Relaxed structures: Y3TaO7

In Y3TaO7, one O atom in 28 (site 1 of 7) was replaced by N, P or Cl. All runs used one cell of 44 atoms, in which the atoms and the lattice relaxed.

Y3TaO7 (P-1), relaxed in HSE06:
{"group": "P-1", "cell": {"a": 6.322, "b": 6.438, "c": 7.529, "alpha": 73.22, "beta": 89.75, "gamma": 82.51}, "sites": [["O", "2i", 0.074, 0.6694, 0.1046], ["O", "2i", 0.0783, 0.6778, 0.5529], ["O", "2i", 0.0863, 0.96, 0.7607], ["O", "2i", 0.2908, 0.0676, 0.0173], ["O", "2i", 0.2912, 0.0707, 0.4495], ["O", "2i", 0.4426, 0.3471, 0.6647], ["O", "2i", 0.4601, 0.3611, 0.1596], ["Ta", "1a", 0, 0, 0], ["Ta", "1b", 0, 0, 0.5], ["Y", "2i", 0.2631, 0.4637, 0.3841], ["Y", "2i", 0.2656, 0.4556, 0.8913], ["Y", "2i", 0.4559, 0.9927, 0.7496]]}

Y3TaO7 (P-1), relaxed in PBEsol:
{"group": "P-1", "cell": {"a": 6.299, "b": 6.409, "c": 7.513, "alpha": 73.16, "beta": 89.75, "gamma": 82.46}, "sites": [["O", "2i", 0.0746, 0.6679, 0.106], ["O", "2i", 0.079, 0.6761, 0.5525], ["O", "2i", 0.0882, 0.957, 0.7614], ["O", "2i", 0.2922, 0.0692, 0.0172], ["O", "2i", 0.2927, 0.0721, 0.4489], ["O", "2i", 0.4431, 0.3478, 0.6649], ["O", "2i", 0.4593, 0.3618, 0.1591], ["Ta", "1a", 0, 0, 0], ["Ta", "1b", 0, 0, 0.5], ["Y", "2i", 0.2633, 0.4623, 0.3842], ["Y", "2i", 0.2649, 0.4559, 0.8912], ["Y", "2i", 0.4543, 0.9926, 0.7499]]}

Y3TaO7 (P-1), relaxed in r2SCAN:
{"group": "P-1", "cell": {"a": 6.336, "b": 6.447, "c": 7.538, "alpha": 73.19, "beta": 89.78, "gamma": 82.4}, "sites": [["O", "2i", 0.0749, 0.6689, 0.1047], ["O", "2i", 0.079, 0.6769, 0.5538], ["O", "2i", 0.0864, 0.9594, 0.7609], ["O", "2i", 0.2906, 0.0679, 0.0174], ["O", "2i", 0.2912, 0.0705, 0.4492], ["O", "2i", 0.443, 0.3474, 0.6647], ["O", "2i", 0.4601, 0.3612, 0.1594], ["Ta", "1a", 0, 0, 0], ["Ta", "1b", 0, 0, 0.5], ["Y", "2i", 0.2632, 0.4634, 0.3838], ["Y", "2i", 0.2643, 0.4575, 0.8905], ["Y", "2i", 0.4555, 0.9928, 0.75]]}

N substituting for O (site 1 of 7) in Y3TaO7 (P-1), 1 in 28, spin-polarized, relaxed in HSE06:
44
Lattice="0.82 4.2212 -7.2268 5.4523 -6.3859 0.0123 -7.1715 -6.4059 0.0132" pbc="T T T"
O -4.447 -1.771 -7.118
O 1.853 -1.684 -7.063
N 0.216 -3.999 -6.585
Y -1.267 1.492 -6.526
O 1.001 2.266 -6.416
Y -2.097 -4.895 -6.318
O 2.277 -5.912 -6.099
O 3.205 0.458 -6.012
O -1.375 -7.927 -5.46
O -0.583 -1.143 -5.535
Y -2.913 -1.571 -5.407
Y 3.421 -1.637 -5.395
O 3.224 -3.716 -4.785
O -3.159 -3.643 -4.777
Y -5.138 -4.794 -4.392
Y 1.179 -4.779 -4.437
O -1.158 -5.552 -4.169
O 1.014 -7.128 -3.957
O 1.885 -0.786 -3.965
O -0.147 0.874 -3.764
Ta -0.886 -7.475 -3.602
Ta -0.019 -1.087 -3.613
O 0.129 -3.043 -3.418
O -2.775 -7.865 -3.236
O -1.922 -1.403 -3.242
O -0.594 -9.371 -3.052
Y -2.073 -3.784 -2.797
Y 4.226 -3.81 -2.725
O -4.044 -4.972 -2.416
O 2.186 -4.864 -2.388
Y -4.287 -7.039 -1.781
Y 1.972 -6.956 -1.797
O -0.444 -6.827 -1.821
O 0.539 -0.987 -1.685
O -3.283 -2.652 -1.2
O -4.036 -9.07 -1.072
Y 0.315 -10.167 -0.818
O -1.026 -4.343 -0.769
O -1.923 -11.02 -0.73
Y 1.222 -3.65 -0.697
O 3.557 -6.908 -0.135
O -2.711 -6.895 -0.028
Ta -0.866 -6.274 -0.001
Ta 0.007 -0.07 -0.014

N substituting for O (site 1 of 7) in Y3TaO7 (P-1), 1 in 28, spin-polarized, relaxed in PBEsol:
44
Lattice="0.8221 4.1894 -7.2045 5.4277 -6.3471 0.0024 -7.1486 -6.3751 0.0075" pbc="T T T"
Ta -0.034 -2.063 -7.197
O -4.416 -1.768 -7.109
O 1.865 -1.669 -7.04
N 0.205 -3.994 -6.575
Y -1.255 1.463 -6.519
O 0.996 2.234 -6.38
Y -2.076 -4.872 -6.309
O 2.245 -5.875 -6.102
O 3.197 0.455 -5.996
O -1.369 -7.895 -5.457
O -0.595 -1.103 -5.532
Y -2.893 -1.566 -5.396
Y 3.429 -1.637 -5.387
O 3.215 -3.711 -4.781
O -3.156 -3.628 -4.771
Y -5.118 -4.783 -4.382
Y 1.168 -4.759 -4.441
O -1.162 -5.518 -4.168
O 1.018 -7.085 -3.961
O 1.891 -0.78 -3.963
O -0.135 0.876 -3.725
Ta -0.885 -7.437 -3.6
Ta -0.019 -1.084 -3.607
O 0.119 -3.041 -3.439
O -2.777 -7.837 -3.234
O -1.925 -1.401 -3.228
O -0.589 -9.332 -3.039
Y -2.066 -3.762 -2.793
Y 4.204 -3.781 -2.722
O -4.021 -4.948 -2.416
O 2.169 -4.826 -2.391
Y -4.285 -7.008 -1.786
Y 1.947 -6.913 -1.8
O -0.44 -6.784 -1.822
O 0.553 -1.034 -1.673
O -3.273 -2.645 -1.202
O -4.016 -9.028 -1.072
O -1.931 -10.964 -0.751
Y 0.294 -10.111 -0.838
O -1.021 -4.307 -0.784
Y 1.209 -3.619 -0.697
O 3.53 -6.879 -0.15
O -2.718 -6.864 -0.032
Ta 0.008 -0.079 -0.018

N substituting for O (site 1 of 7) in Y3TaO7 (P-1), 1 in 28, spin-polarized, relaxed in r2SCAN:
44
Lattice="0.8289 4.2242 -7.2351 5.4585 -6.3892 0.007 -7.1906 -6.4186 0.0151" pbc="T T T"
O -4.453 -1.777 -7.125
O 1.862 -1.687 -7.07
N 0.216 -4.007 -6.596
Y -1.258 1.479 -6.524
O 1.009 2.27 -6.417
Y -2.094 -4.914 -6.335
O 2.277 -5.918 -6.108
O 3.214 0.459 -6.029
O -1.38 -7.934 -5.469
O -0.584 -1.14 -5.544
Y -2.914 -1.581 -5.413
Y 3.434 -1.638 -5.407
O -3.167 -3.655 -4.786
O 3.229 -3.721 -4.793
Y -5.147 -4.805 -4.4
Y 1.179 -4.788 -4.445
O -1.158 -5.556 -4.174
O 1.014 -7.143 -3.967
O 1.89 -0.786 -3.975
O -0.147 0.876 -3.771
Ta -0.891 -7.484 -3.607
Ta -0.018 -1.088 -3.618
O 0.136 -3.049 -3.414
O -2.784 -7.874 -3.24
O -1.924 -1.408 -3.242
O -0.599 -9.386 -3.053
Y -2.077 -3.792 -2.797
Y 4.234 -3.808 -2.732
O -4.05 -4.98 -2.419
O 2.19 -4.869 -2.395
Y -4.303 -7.049 -1.784
Y 1.968 -6.964 -1.799
O -0.449 -6.829 -1.826
O 0.541 -0.996 -1.685
O -3.292 -2.66 -1.197
O -4.051 -9.083 -1.079
Y 0.304 -10.176 -0.824
O -1.033 -4.345 -0.773
O -1.942 -11.029 -0.731
Y 1.213 -3.644 -0.715
O 3.559 -6.916 -0.141
O -2.723 -6.908 -0.033
Ta -0.869 -6.287 0.001
Ta 0.005 -0.071 -0.012

P substituting for O (site 1 of 7) in Y3TaO7 (P-1), 1 in 28, spin-polarized, relaxed in HSE06:
44
Lattice="0.7857 4.3334 -7.2927 5.4694 -6.5347 0.0527 -7.1236 -6.4944 0.0321" pbc="T T T"
O 1.815 -1.494 -7.177
O -4.444 -1.822 -7.131
P 0.432 -4.051 -6.733
Y -1.315 1.615 -6.576
O 0.954 2.347 -6.436
Y -2.127 -4.979 -6.25
O 2.334 -6.076 -6.079
O 3.161 0.469 -6.001
O -0.581 -1.086 -5.554
O -1.383 -8.005 -5.486
Y 3.345 -1.685 -5.421
Y -2.911 -1.571 -5.406
O 3.239 -3.791 -4.755
O -3.147 -3.669 -4.799
Y -5.143 -4.859 -4.403
Y 1.233 -4.943 -4.287
O -1.145 -5.648 -4.217
O 1.869 -0.831 -3.974
O 1.035 -7.27 -3.895
O -0.125 0.867 -3.725
Ta -0.891 -7.593 -3.606
Ta -0.024 -1.112 -3.602
O 0.141 -3.088 -3.423
O -2.76 -8.029 -3.243
O -1.928 -1.427 -3.245
O -0.559 -9.497 -3.077
Y -2.045 -3.804 -2.846
Y 4.282 -3.912 -2.702
O -3.979 -5.118 -2.471
O 2.251 -5.004 -2.314
O -0.544 -6.734 -1.893
Y -4.223 -7.196 -1.782
Y 1.919 -7.138 -1.702
O 0.542 -1.047 -1.674
O -3.257 -2.733 -1.235
O -3.918 -9.218 -1.006
O -1.834 -11.367 -0.767
Y 0.449 -10.569 -0.795
O -0.995 -4.238 -0.775
Y 1.286 -3.685 -0.671
O 3.527 -7.095 -0.061
Ta -0.917 -6.078 -0.071
O -2.675 -6.865 -0.044
Ta -0.01 -0.093 -0.009

P substituting for O (site 1 of 7) in Y3TaO7 (P-1), 1 in 28, spin-polarized, relaxed in PBEsol:
44
Lattice="0.7834 4.289 -7.2609 5.4385 -6.5023 0.0303 -7.0798 -6.4593 0.0157" pbc="T T T"
O -4.393 -1.84 -7.131
O 1.813 -1.479 -7.146
P 0.49 -4.043 -6.757
Y -1.311 1.569 -6.554
O 0.951 2.286 -6.402
Y -2.091 -4.902 -6.264
O 2.277 -6.05 -6.09
O 3.17 0.462 -5.989
O -1.351 -8.016 -5.491
O -0.611 -1.032 -5.548
Y 3.348 -1.693 -5.421
Y -2.896 -1.566 -5.386
O 3.227 -3.799 -4.757
O -3.146 -3.651 -4.785
Y -5.097 -4.868 -4.406
O -1.131 -5.625 -4.26
Y 1.222 -4.932 -4.293
O 1.872 -0.816 -3.98
O 1.043 -7.24 -3.888
O -0.116 0.865 -3.687
Ta -0.885 -7.563 -3.617
Ta -0.029 -1.11 -3.594
O 0.134 -3.088 -3.476
O -2.756 -8.015 -3.267
O -1.928 -1.427 -3.221
O -0.535 -9.462 -3.043
Y -2.029 -3.79 -2.849
Y 4.252 -3.895 -2.708
O -3.924 -5.106 -2.479
O 2.227 -4.983 -2.317
O -0.578 -6.673 -1.912
Y -4.2 -7.169 -1.8
Y 1.872 -7.113 -1.696
O 0.561 -1.103 -1.666
O -3.229 -2.738 -1.244
O -3.875 -9.178 -1.038
Y 0.424 -10.521 -0.86
O -1.825 -11.328 -0.82
O -0.983 -4.201 -0.8
Y 1.28 -3.649 -0.672
O 3.494 -7.073 -0.085
Ta -0.911 -6.038 -0.073
O -2.654 -6.898 -0.01
Ta -0.007 -0.113 -0.012

P substituting for O (site 1 of 7) in Y3TaO7 (P-1), 1 in 28, spin-polarized, relaxed in r2SCAN:
44
Lattice="0.7937 4.3345 -7.2987 5.4744 -6.5378 0.0464 -7.1397 -6.5056 0.0325" pbc="T T T"
O 1.82 -1.491 -7.185
O -4.449 -1.829 -7.142
P 0.442 -4.05 -6.74
Y -1.308 1.599 -6.575
O 0.964 2.343 -6.437
Y -2.123 -4.987 -6.275
O 2.33 -6.083 -6.089
O 3.175 0.468 -6.017
O -0.586 -1.071 -5.562
O -1.382 -8.028 -5.491
Y 3.356 -1.688 -5.435
Y -2.915 -1.58 -5.413
O 3.246 -3.798 -4.762
O -3.156 -3.68 -4.809
Y -5.147 -4.874 -4.413
Y 1.237 -4.955 -4.296
O -1.147 -5.656 -4.232
O 1.873 -0.828 -3.986
O 1.035 -7.287 -3.903
O -0.123 0.869 -3.72
Ta -0.895 -7.602 -3.61
Ta -0.025 -1.113 -3.606
O 0.151 -3.096 -3.422
O -2.767 -8.041 -3.249
O -1.931 -1.434 -3.245
O -0.556 -9.511 -3.056
Y -2.047 -3.816 -2.85
Y 4.287 -3.91 -2.707
O -3.977 -5.128 -2.477
O 2.257 -5.013 -2.319
O -0.551 -6.727 -1.902
Y -4.238 -7.205 -1.786
Y 1.912 -7.148 -1.704
O 0.542 -1.056 -1.674
O -3.265 -2.742 -1.235
O -3.933 -9.229 -1.018
O -1.857 -11.371 -0.762
Y 0.432 -10.573 -0.815
O -1.002 -4.238 -0.781
Y 1.277 -3.678 -0.687
O 3.527 -7.104 -0.069
Ta -0.923 -6.084 -0.071
O -2.684 -6.887 -0.042
Ta -0.012 -0.095 -0.007

Cl substituting for O (site 1 of 7) in Y3TaO7 (P-1), 1 in 28, spin-polarized, relaxed in HSE06:
44
Lattice="0.8033 4.2825 -7.241 5.4934 -6.5191 0.0051 -7.1385 -6.465 0.0194" pbc="T T T"
O -4.428 -1.845 -7.149
O 1.821 -1.594 -7.136
Cl 0.406 -4.131 -6.702
Y -1.296 1.501 -6.505
O 1.002 2.292 -6.393
Y -2.15 -4.92 -6.236
O 2.291 -6.068 -6.103
O 3.204 0.433 -5.972
O -0.675 -0.863 -5.56
O -1.314 -8.078 -5.482
Y 3.405 -1.717 -5.417
Y -2.917 -1.564 -5.395
O 3.262 -3.82 -4.766
O -3.165 -3.667 -4.768
Y -5.143 -4.855 -4.383
Y 1.287 -4.939 -4.308
O -1.097 -5.654 -4.225
O 1.886 -0.831 -3.98
O 1.077 -7.259 -3.919
Ta -0.028 -1.09 -3.66
O -0.095 0.888 -3.664
Ta -0.836 -7.607 -3.598
O 0.119 -3.068 -3.648
O -2.73 -8.017 -3.256
O -1.913 -1.432 -3.218
O -0.529 -9.536 -3.058
Y -2.033 -3.784 -2.828
Y 4.313 -3.907 -2.705
O -3.959 -5.102 -2.449
O 2.24 -4.97 -2.342
O -0.445 -6.909 -1.861
Y -4.235 -7.182 -1.803
Y 1.971 -7.11 -1.738
O 0.531 -1.089 -1.696
O -3.288 -2.715 -1.215
O -3.924 -9.192 -1.03
Y 0.449 -10.53 -0.899
O -1.819 -11.285 -0.773
O -0.959 -4.182 -0.816
Y 1.29 -3.689 -0.644
O 3.566 -7.08 -0.108
Ta -0.952 -6.051 -0.116
O -2.689 -6.891 0.006
Ta -0.003 -0.116 -0.017

Cl substituting for O (site 1 of 7) in Y3TaO7 (P-1), 1 in 28, spin-polarized, relaxed in PBEsol:
44
Lattice="0.7954 4.2642 -7.2158 5.4618 -6.4925 0.0069 -7.1012 -6.4418 0.013" pbc="T T T"
O -4.396 -1.842 -7.142
O 1.805 -1.577 -7.088
Cl 0.434 -4.087 -6.688
Y -1.303 1.495 -6.49
O 0.987 2.249 -6.371
Y -2.122 -4.886 -6.224
O 2.251 -6.042 -6.088
O 3.198 0.432 -5.952
O -0.686 -0.836 -5.554
O -1.299 -8.09 -5.459
Y 3.406 -1.711 -5.394
Y -2.9 -1.556 -5.382
O -3.166 -3.651 -4.76
O 3.243 -3.813 -4.749
Y -5.12 -4.85 -4.372
Y 1.27 -4.929 -4.297
O -1.092 -5.627 -4.244
O 1.889 -0.815 -3.973
O 1.08 -7.227 -3.893
O 0.106 -3.07 -3.668
Ta -0.833 -7.584 -3.589
Ta -0.028 -1.094 -3.646
O -0.097 0.881 -3.626
O -2.728 -8.004 -3.247
O -1.916 -1.431 -3.202
O -0.521 -9.526 -3.013
Y -2.032 -3.769 -2.833
Y 4.285 -3.885 -2.691
O -3.921 -5.086 -2.449
O 2.218 -4.945 -2.325
O -0.486 -6.828 -1.852
Y -4.221 -7.156 -1.804
Y 1.936 -7.08 -1.725
O 0.545 -1.136 -1.687
O -3.271 -2.708 -1.216
O -3.893 -9.155 -1.029
Y 0.426 -10.488 -0.914
O -1.824 -11.235 -0.766
O -0.959 -4.161 -0.829
Y 1.284 -3.651 -0.631
O 3.528 -7.057 -0.111
Ta -0.944 -6.006 -0.119
O -2.671 -6.878 0.011
Ta -0.005 -0.125 -0.022

Cl substituting for O (site 1 of 7) in Y3TaO7 (P-1), 1 in 28, spin-polarized, relaxed in r2SCAN:
44
Lattice="0.8086 4.291 -7.2469 5.4974 -6.5272 0.0043 -7.153 -6.4809 0.0212" pbc="T T T"
O -4.434 -1.851 -7.157
O 1.822 -1.588 -7.14
Cl 0.418 -4.125 -6.712
Y -1.295 1.501 -6.504
O 1.006 2.292 -6.395
Y -2.143 -4.939 -6.247
O 2.288 -6.077 -6.103
O 3.214 0.435 -5.982
O -0.675 -0.862 -5.567
O -1.317 -8.105 -5.481
Y 3.413 -1.717 -5.424
Y -2.92 -1.572 -5.4
O 3.265 -3.825 -4.77
O -3.173 -3.678 -4.777
Y -5.151 -4.87 -4.388
Y 1.285 -4.953 -4.314
O -1.099 -5.663 -4.237
O 1.89 -0.829 -3.986
O 1.075 -7.279 -3.918
Ta -0.028 -1.094 -3.661
O -0.096 0.888 -3.66
Ta -0.84 -7.625 -3.598
O 0.122 -3.077 -3.647
O -2.738 -8.036 -3.256
O -1.917 -1.436 -3.219
O -0.529 -9.561 -3.036
Y -2.038 -3.797 -2.833
Y 4.316 -3.909 -2.706
O -3.958 -5.115 -2.453
O 2.244 -4.98 -2.343
O -0.465 -6.897 -1.863
Y -4.246 -7.196 -1.804
Y 1.964 -7.122 -1.736
O 0.533 -1.104 -1.694
O -3.295 -2.724 -1.215
O -3.933 -9.208 -1.032
Y 0.436 -10.544 -0.908
O -1.84 -11.298 -0.759
O -0.966 -4.183 -0.815
Y 1.285 -3.681 -0.652
O 3.565 -7.09 -0.112
Ta -0.959 -6.051 -0.12
O -2.694 -6.904 0.003
Ta -0.005 -0.117 -0.015
